Relaxed surfaces of Co3Ir (P63/mmc)

Miller indices refer to the conventional cell with roughly a = 5.1 Å, c = 4.1 Å. A slab's termination, or an adsorbate's site, needn't be the most stable one. Unless it was free, the lattice is the bulk crystal's, which may come from another functional.

A (0001) slab (18 Co and 6 Ir atoms, net moment 40.7 μB), relaxed in r2SCAN:
24
Lattice="5.1442 0 0 -2.5721 4.455 0 0 0 24.6033" pbc="T T F"
Co 1.268 0.732 7.192
Co 3.877 0.732 7.192
Ir 0 2.97 7.16
Co 2.572 2.991 7.192
Co 0 1.45 9.157
Ir 2.572 1.485 9.202
Co -1.316 3.73 9.157
Co 1.316 3.73 9.157
Co 1.255 0.724 11.298
Co 3.89 0.724 11.298
Ir 0 2.97 11.263
Co 2.572 3.006 11.298
Co 0 1.449 13.306
Ir 2.572 1.485 13.34
Co -1.318 3.731 13.306
Co 1.318 3.731 13.306
Co 1.256 0.725 15.447
Co 3.888 0.725 15.447
Ir 0 2.97 15.401
Co 2.572 3.005 15.447
Co 0 1.464 17.411
Ir 2.572 1.485 17.444
Co -1.304 3.723 17.411
Co 1.304 3.723 17.411

A (0001) slab with O added as an adsorbate (54 Co, 18 Ir and 1 O atoms, net moment 121 μB), relaxed in r2SCAN with the first 36 atoms held:
73
Lattice="0 8.9101 0 -7.7163 4.455 0 0 0 24.6033" pbc="T T F"
Co -1.268 0.732 5.942
Ir -5.144 2.97 5.91
Co -2.572 2.991 5.942
Ir 0 2.97 5.91
Co -6.449 5.187 5.942
Co -3.84 5.187 5.942
Co -1.304 5.187 5.942
Co -5.144 7.446 5.942
Ir -2.572 7.425 5.91
Co 0 7.446 5.942
Co -6.412 9.642 5.942
Co -3.877 9.642 5.942
Co 0 1.45 7.907
Co -6.461 3.73 7.907
Co -3.828 3.73 7.907
Co -1.316 3.73 7.907
Co -2.572 5.905 7.907
Co -6.4 8.185 7.907
Co -3.888 8.185 7.907
Co -1.256 8.185 7.907
Co -5.144 10.36 7.907
Ir -2.572 1.485 7.952
Ir -5.144 5.94 7.952
Ir 0 5.94 7.952
Co -1.255 0.724 10.048
Ir -5.144 2.97 10.013
Co -2.572 3.006 10.048
Ir 0 2.97 10.013
Co -6.462 5.179 10.048
Co -3.827 5.179 10.048
Co -1.318 5.179 10.048
Ir -2.572 7.425 10.013
Co -5.144 7.461 10.048
Co 0 7.461 10.048
Co -6.399 9.634 10.048
Co -3.89 9.634 10.048
Co -0.008 1.449 12.058
Co -6.458 3.736 12.058
Co -3.831 3.736 12.059
Co -1.321 3.724 12.058
Ir -5.145 5.948 12.087
Co -2.566 5.904 12.058
Co -6.4 8.185 12.066
Co -3.889 8.185 12.065
Co -1.252 8.179 12.059
Ir -7.709 10.391 12.087
Co -5.145 10.36 12.065
Ir -2.58 10.391 12.087
Ir -7.704 7.432 14.148
Ir -2.587 7.432 14.148
Ir -5.145 11.863 14.148
Co -1.247 0.725 14.161
Co -2.567 3.013 14.161
Co -6.466 5.17 14.16
Co -3.825 5.17 14.161
Co -1.328 5.18 14.16
Co -5.145 7.467 14.211
Co -0.007 7.468 14.161
Co -6.395 9.631 14.211
Co -3.896 9.631 14.211
Co -3.824 3.721 16.132
Co -1.315 3.738 16.131
Co -7.709 5.903 16.131
Co -2.583 5.903 16.131
Co -1.261 8.193 16.132
Co -6.468 12.632 16.131
Ir -2.532 1.508 16.152
Ir -5.146 5.891 16.152
Ir -0.044 5.963 16.152
Co -6.472 8.144 16.27
Co -3.82 8.146 16.269
Co -5.144 10.439 16.269
O -5.147 8.909 17.33

A (0001) slab with O added as an adsorbate (54 Co, 18 Ir and 1 O atoms, net moment 120.5 μB), relaxed in r2SCAN with the first 36 atoms held:
73
Lattice="0 8.9101 0 -7.7163 4.455 0 0 0 24.6033" pbc="T T F"
Co -1.268 0.732 5.942
Ir -5.144 2.97 5.91
Co -2.572 2.991 5.942
Ir 0 2.97 5.91
Co -6.449 5.187 5.942
Co -3.84 5.187 5.942
Co -1.304 5.187 5.942
Co -5.144 7.446 5.942
Ir -2.572 7.425 5.91
Co 0 7.446 5.942
Co -6.412 9.642 5.942
Co -3.877 9.642 5.942
Co 0 1.45 7.907
Co -6.461 3.73 7.907
Co -3.828 3.73 7.907
Co -1.316 3.73 7.907
Co -2.572 5.905 7.907
Co -6.4 8.185 7.907
Co -3.888 8.185 7.907
Co -1.256 8.185 7.907
Co -5.144 10.36 7.907
Ir -2.572 1.485 7.952
Ir -5.144 5.94 7.952
Ir 0 5.94 7.952
Co -1.255 0.724 10.048
Ir -5.144 2.97 10.013
Co -2.572 3.006 10.048
Ir 0 2.97 10.013
Co -6.462 5.179 10.048
Co -3.827 5.179 10.048
Co -1.318 5.179 10.048
Ir -2.572 7.425 10.013
Co -5.144 7.461 10.048
Co 0 7.461 10.048
Co -6.399 9.634 10.048
Co -3.89 9.634 10.048
Co -6.469 3.74 12.048
Co -3.819 3.74 12.048
Ir -2.577 1.487 12.085
Co -0.003 1.455 12.064
Co -1.313 3.729 12.052
Ir -5.144 5.942 12.091
Co -2.569 5.91 12.064
Co -6.398 8.187 12.06
Co -3.891 8.187 12.06
Co -1.259 8.184 12.052
Ir -7.712 10.397 12.085
Co -5.144 10.361 12.057
Ir -5.144 2.976 14.115
Co -1.249 0.728 14.17
Co -2.571 3.019 14.175
Co -6.452 5.191 14.2
Co -3.836 5.191 14.2
Co -1.323 5.183 14.17
Ir -7.705 7.435 14.165
Co -5.144 7.448 14.213
Ir -2.584 7.435 14.165
Co -0.001 7.474 14.175
Co -6.387 9.626 14.191
Co -3.901 9.626 14.191
Co -0.034 1.429 16.137
Co -3.843 3.718 16.133
Co -1.316 3.725 16.145
Co -2.538 5.884 16.137
Co -1.256 8.18 16.145
Co -5.144 10.415 16.132
Co -6.446 12.628 16.133
Ir -2.569 1.497 16.158
Ir -0.003 5.952 16.158
Co -6.465 8.2 16.242
Co -3.824 8.2 16.242
Ir -5.144 5.874 16.259
O -5.144 7.505 17.38

A (0001) slab with O added as an adsorbate (54 Co, 18 Ir and 1 O atoms, net moment 121.3 μB), relaxed in r2SCAN with the first 36 atoms held:
73
Lattice="0 8.9101 0 -7.7163 4.455 0 0 0 24.6033" pbc="T T F"
Co -1.268 0.732 5.942
Ir -5.144 2.97 5.91
Co -2.572 2.991 5.942
Ir 0 2.97 5.91
Co -6.449 5.187 5.942
Co -3.84 5.187 5.942
Co -1.304 5.187 5.942
Co -5.144 7.446 5.942
Ir -2.572 7.425 5.91
Co 0 7.446 5.942
Co -6.412 9.642 5.942
Co -3.877 9.642 5.942
Co 0 1.45 7.907
Co -6.461 3.73 7.907
Co -3.828 3.73 7.907
Co -1.316 3.73 7.907
Co -2.572 5.905 7.907
Co -6.4 8.185 7.907
Co -3.888 8.185 7.907
Co -1.256 8.185 7.907
Co -5.144 10.36 7.907
Ir -2.572 1.485 7.952
Ir -5.144 5.94 7.952
Ir 0 5.94 7.952
Co -1.255 0.724 10.048
Ir -5.144 2.97 10.013
Co -2.572 3.006 10.048
Ir 0 2.97 10.013
Co -6.462 5.179 10.048
Co -3.827 5.179 10.048
Co -1.318 5.179 10.048
Ir -2.572 7.425 10.013
Co -5.144 7.461 10.048
Co 0 7.461 10.048
Co -6.399 9.634 10.048
Co -3.89 9.634 10.048
Ir -2.571 1.484 12.095
Co -6.467 3.734 12.058
Co -3.821 3.734 12.058
Co -1.319 3.73 12.051
Co -7.715 5.903 12.051
Ir -5.144 5.941 12.095
Co -2.573 5.903 12.051
Ir -0.001 5.939 12.095
Co -6.399 8.187 12.051
Co -3.89 8.187 12.051
Co -1.253 8.185 12.051
Co -5.144 10.352 12.058
Ir -5.144 2.97 14.122
Ir 0 2.97 14.134
Ir -2.572 7.425 14.134
Co -1.242 0.717 14.173
Co -2.584 3.001 14.198
Co -6.451 5.172 14.198
Co -3.837 5.172 14.198
Co -1.33 5.172 14.173
Co -5.144 7.476 14.173
Co -6.398 9.647 14.198
Co -3.89 9.647 14.198
Co -7.705 11.911 14.198
Co -1.303 3.71 16.142
Co -7.706 5.926 16.142
Co -2.583 5.926 16.142
Co -6.424 8.184 16.142
Co -3.865 8.184 16.142
Co -1.269 8.165 16.142
Ir -2.52 1.455 16.169
Co -6.479 3.741 16.228
Co -3.81 3.741 16.228
Ir -0.052 5.91 16.169
Ir -5.144 6 16.169
Co -5.144 10.339 16.228
O -5.144 2.97 17.292
